Relaxed surfaces of Os4HgSb12 (Im-3)

Miller indices refer to the conventional cell with roughly a = 9.4 Å. A slab's termination, or an adsorbate's site, needn't be the most stable one. Unless it was free, the lattice is the bulk crystal's, which may come from another functional.

A (100) slab (3 Hg, 12 Os and 36 Sb atoms), relaxed in r2SCAN with the first 17 atoms held:
51
Lattice="9.4028 0 0 0 9.4028 0 0 0 27.0313" pbc="T T F"
Sb 3.249 1.553 11.891
Sb 6.154 1.553 11.891
Hg 4.701 4.701 11.891
Sb 3.249 7.85 11.891
Sb 6.154 7.85 11.891
Sb 1.553 4.701 13.344
Sb 7.85 4.701 13.344
Sb 0 1.453 13.444
Sb 0 7.95 13.444
Os 2.351 2.351 14.242
Os 7.052 2.351 14.242
Os 2.351 7.052 14.242
Os 7.052 7.052 14.242
Sb 4.701 3.249 15.04
Sb 4.701 6.154 15.04
Sb 3.149 0 15.14
Sb 6.254 0 15.14
Hg 0 0 6.579
Sb 1.43 3.243 7.223
Sb 7.973 3.243 7.223
Sb 1.43 6.16 7.223
Sb 7.973 6.16 7.223
Sb 3.2 0 8.841
Sb 6.203 0 8.841
Sb 4.701 3.277 9.099
Sb 4.701 6.126 9.099
Os 2.367 2.328 9.46
Os 7.036 2.328 9.46
Os 2.367 7.075 9.46
Os 7.036 7.075 9.46
Sb 0 1.434 10.382
Sb 1.468 4.701 10.384
Sb 7.935 4.701 10.384
Sb 0 7.969 10.382
Hg 0 0 16.481
Sb 1.46 3.203 16.556
Sb 7.943 3.203 16.556
Sb 1.46 6.199 16.556
Sb 7.943 6.199 16.556
Sb 3.215 0 18.109
Sb 6.188 0 18.109
Sb 4.701 3.254 18.107
Sb 4.701 6.149 18.107
Os 2.316 2.403 18.861
Os 7.087 2.403 18.861
Os 2.316 7 18.861
Os 7.087 7 18.861
Sb 0 1.432 19.351
Sb 0 7.971 19.351
Sb 1.508 4.701 19.666
Sb 7.895 4.701 19.666

A (110) slab (4 Hg, 16 Os and 48 Sb atoms), relaxed in r2SCAN with the first 28 atoms held:
68
Lattice="8.143 0 0 -2.7143 15.3546 0 0 0 27.6775" pbc="T T F"
Os 4.072 0 11.612
Os 1.357 3.839 11.612
Hg 5.429 3.839 11.612
Os -1.357 7.677 11.612
Hg 0 11.516 11.612
Os 4.072 11.516 11.612
Sb -0.058 1.861 12.64
Sb 4.45 7.003 12.64
Sb 2.657 9.538 12.64
Sb -0.979 14.68 12.64
Sb -0.058 5.717 12.811
Sb 2.657 13.394 12.811
Sb 4.45 1.367 13.839
Sb 2.772 3.74 13.839
Sb -0.979 9.044 13.839
Sb 5.486 11.417 13.839
Os 6.786 1.919 14.937
Sb 6.408 4.531 14.866
Os 4.072 5.758 14.937
Os 1.357 9.597 14.937
Sb 0.979 12.208 14.866
Os -1.357 13.435 14.937
Sb 1.735 6.985 15.007
Sb 4.45 14.662 15.007
Sb 2.657 0.099 16.035
Sb 0.979 2.472 16.035
Sb 5.371 7.776 16.035
Sb 3.693 10.149 16.035
Sb 1.815 7.041 7.316
Sb 4.53 14.718 7.316
Sb 4.679 3.308 8.3
Sb -0.749 10.985 8.3
Sb 1.24 0.877 8.416
Os 6.888 1.79 8.353
Os 3.984 5.897 8.356
Sb 3.955 8.554 8.416
Os 1.459 9.467 8.353
Os -1.445 13.574 8.356
Sb -0.243 3.796 9.599
Sb 6.214 6.18 9.601
Sb 2.471 11.473 9.599
Sb 0.785 13.858 9.601
Sb 3.042 2.152 10.539
Sb 5.756 9.829 10.539
Sb 6.44 0.589 10.609
Sb 2.699 5.879 10.61
Sb 1.012 8.266 10.609
Sb 5.413 13.556 10.61
Sb -0.031 5.795 16.994
Sb 2.683 13.472 16.994
Sb 5.401 2.066 17.118
Sb -0.028 9.744 17.118
Sb 3.677 4.567 17.237
Sb -1.752 12.245 17.237
Os 1.316 3.805 18.293
Os 4.03 11.482 18.293
Os 4.048 0.05 18.391
Os 6.762 7.727 18.391
Sb 2.487 1.834 19.116
Sb 5.202 9.511 19.116
Sb 7.041 3.406 19.171
Sb 1.612 11.084 19.171
Sb 5.328 5.76 19.396
Sb -0.101 13.437 19.396
Hg 1.947 5.943 19.801
Hg 4.661 13.62 19.801
Sb 6.014 0.717 19.966
Sb 0.585 8.394 19.966

A (301) slab (4 Hg, 16 Os and 48 Sb atoms), relaxed in r2SCAN with the first 27 atoms held:
68
Lattice="9.4028 0 0 4.7014 14.8671 0 0 0 26.3008" pbc="T T F"
Sb 4.701 2.374 11.082
Sb 4.701 12.276 11.109
Sb 7.95 8.934 11.632
Sb 10.856 8.934 11.632
Sb 3.149 5.487 12.015
Sb 6.254 5.487 12.015
Os 2.351 2.973 12.123
Os 7.052 2.973 12.123
Sb 1.553 0.459 12.232
Sb 7.85 0.459 12.232
Sb 7.95 11.88 12.614
Sb 10.856 11.88 12.614
Sb 4.701 8.538 13.137
Sb 9.403 3.573 13.164
Hg 4.701 0 13.61
Os 2.351 7.434 13.61
Os 7.052 7.434 13.61
Sb 9.403 6.329 14.083
Sb 4.701 11.294 14.056
Sb 3.249 2.987 14.605
Sb 6.154 2.987 14.605
Sb 6.254 14.408 14.988
Sb 12.551 14.408 14.988
Os 7.052 11.894 15.097
Os 11.753 11.894 15.097
Sb 7.85 9.38 15.205
Sb 10.956 9.38 15.205
Hg 4.701 8.998 7.395
Sb 9.403 5.417 7.474
Os 2.36 4.402 7.805
Os 7.043 4.402 7.805
Sb 4.701 3.468 8.246
Sb 9.403 8.203 8.322
Sb 1.401 0.188 8.779
Sb 8.002 0.188 8.779
Sb 3.192 6.405 9.226
Sb 6.211 6.405 9.226
Os 7.057 8.943 9.151
Os 11.748 8.943 9.151
Sb 7.872 11.358 9.169
Sb 10.933 11.358 9.169
Sb 1.444 3.014 9.702
Sb 7.959 3.014 9.702
Sb 4.701 9.512 10.402
Os 7.079 13.381 10.546
Os 11.727 13.381 10.546
Sb 9.403 14.432 10.473
Hg 9.403 5.982 10.727
Sb 3.257 5.893 15.521
Sb 6.146 5.893 15.521
Sb 9.403 12.64 15.776
Sb 9.403 2.603 16.065
Os 2.365 1.48 16.682
Os 7.038 1.48 16.682
Sb 4.701 0.462 16.759
Sb 9.403 5.363 16.98
Sb 6.162 12.013 17.522
Sb 12.643 12.013 17.522
Sb 7.947 8.415 17.931
Sb 10.859 8.415 17.931
Sb 3.169 3.529 18.01
Sb 6.234 3.529 18.01
Os 2.398 5.976 17.975
Os 7.005 5.976 17.975
Sb 6.138 14.762 18.536
Sb 12.667 14.762 18.536
Sb 4.701 6.717 18.699
Hg 4.701 9.557 18.735

A (310) slab (4 Hg, 16 Os and 48 Sb atoms), relaxed in r2SCAN with the first 20 atoms held:
68
Lattice="9.4028 0 0 -4.7014 14.8671 0 0 0 27.3325" pbc="T T F"
Os 2.351 0 12.11
Os 7.052 0 12.11
Sb 4.701 5.501 12.997
Sb -1.553 10.515 13.137
Sb 1.553 10.515 13.137
Sb 0 0.473 13.214
Sb 3.249 1.978 13.61
Sb 6.154 1.978 13.61
Os 2.351 4.46 13.596
Os 7.052 4.46 13.596
Sb -1.453 6.942 13.583
Sb 1.453 6.942 13.583
Hg 4.701 11.894 13.596
Sb 4.701 8.447 13.979
Sb -1.553 13.272 14.056
Sb 1.553 13.272 14.056
Sb 0 3.419 14.196
Os -2.351 8.92 15.083
Os 2.351 8.92 15.083
Sb 4.701 14.421 15.97
Sb 3.228 7.268 7.147
Sb 6.175 7.268 7.147
Sb 3.268 9.948 8.178
Sb 6.135 9.948 8.178
Sb 0 5.543 8.464
Hg 4.701 1.509 8.828
Os 2.305 6.031 9.251
Os 7.097 6.031 9.251
Sb 1.509 1.578 10.145
Sb 7.894 1.578 10.145
Sb 0 11.49 10.168
Sb 4.701 6.521 10.289
Os -2.314 10.47 10.542
Os 2.314 10.47 10.542
Sb -1.434 7.95 10.746
Sb 1.434 7.95 10.746
Sb -3.276 12.802 10.922
Sb 3.276 12.802 10.922
Sb 1.931 4.255 11.093
Sb 7.472 4.255 11.093
Sb 0 14.393 11.126
Sb 4.701 9.353 11.164
Sb 3.198 4.549 16.099
Sb 6.204 4.549 16.099
Sb 0 9.372 16.246
Hg 0 5.883 16.431
Sb 3.259 1.003 16.468
Sb 6.144 1.003 16.468
Sb -3.242 10.925 16.543
Sb 3.242 10.925 16.543
Os -2.312 13.363 16.489
Os 2.312 13.363 16.489
Sb 0 2.395 16.978
Sb 3.213 7.325 16.993
Sb 6.19 7.325 16.993
Sb 0 12.373 17.001
Os 2.399 2.977 18
Os 7.004 2.977 18
Sb 0 8.073 18.847
Sb 4.701 3.435 19.012
Sb -1.449 4.948 19.32
Sb 1.449 4.948 19.32
Sb 3.279 9.779 19.311
Sb 6.124 9.779 19.311
Os 2.404 7.337 19.461
Os 6.999 7.337 19.461
Hg 0 14.723 19.524
Sb 4.701 6.283 20.03
